Relaxed structures: Rb2LiCrI6

Biaxial strain was applied to Rb2LiCrI6 in the (0001) plane. Positive strain is tensile. Indices refer to the conventional cell of the ordered crystal (P-3m1). The atoms and the rest of the lattice relaxed, so that the only stress is the imposed one.

Rb2LiCrI6 (P-3m1), spin-polarized, relaxed in WC (GPAW):
{"group": "P-3m1", "cell": {"a": 7.901, "c": 6.923}, "sites": [["Cr", "1b", 0, 0, 0.5], ["I", "6i", 0.1622, 0.3243, 0.7291], ["Li", "1a", 0, 0, 0], ["Rb", "2d", "1/3", "2/3", 0.2985]]}

Rb2LiCrI6 (P-3m1), -0.75% biaxial strain in the (0001) plane, spin-polarized, relaxed in PBEsol (VASP):
{"group": "P-3m1", "cell": {"a": 7.821, "c": 6.886}, "sites": [["Cr", "1b", 0, 0, 0.5], ["I", "6i", 0.1629, 0.3259, 0.7299], ["Li", "1a", 0, 0, 0], ["Rb", "2d", "1/3", "2/3", 0.2915]]}

Rb2LiCrI6 (P-3m1), -1.5% biaxial strain in the (0001) plane, spin-polarized, relaxed in PBEsol (VASP):
{"group": "P-3m1", "cell": {"a": 7.761, "c": 6.901}, "sites": [["Cr", "1b", 0, 0, 0.5], ["I", "6i", 0.1637, 0.3273, 0.73], ["Li", "1a", 0, 0, 0], ["Rb", "2d", "1/3", "2/3", 0.2897]]}

Rb2LiCrI6 (P-3m1), -2.25% biaxial strain in the (0001) plane, spin-polarized, relaxed in PBEsol (VASP):
{"group": "P-3m1", "cell": {"a": 7.702, "c": 6.917}, "sites": [["Cr", "1b", 0, 0, 0.5], ["I", "6i", 0.1643, 0.3286, 0.7301], ["Li", "1a", 0, 0, 0], ["Rb", "2d", "1/3", "2/3", 0.2884]]}

Rb2LiCrI6 (P-3m1), -2.25% biaxial strain in the (0001) plane, spin-polarized, relaxed in WC (GPAW):
{"group": "P-3m1", "cell": {"a": 7.724, "c": 6.963}, "sites": [["Cr", "1b", 0, 0, 0.5], ["I", "6i", 0.1644, 0.3287, 0.7295], ["Li", "1a", 0, 0, 0], ["Rb", "2d", "1/3", "2/3", 0.2927]]}

Rb2LiCrI6 (P-3m1), -2.25% biaxial strain in the (0001) plane, other dimensions held, spin-polarized, relaxed in PBEsol (VASP):
{"group": "P-3m1", "cell": {"a": 7.702, "c": 6.873}, "sites": [["Cr", "1b", 0, 0, 0.5], ["I", "6i", 0.1646, 0.3291, 0.7307], ["Li", "1a", 0, 0, 0], ["Rb", "2d", "1/3", "2/3", 0.2853]]}
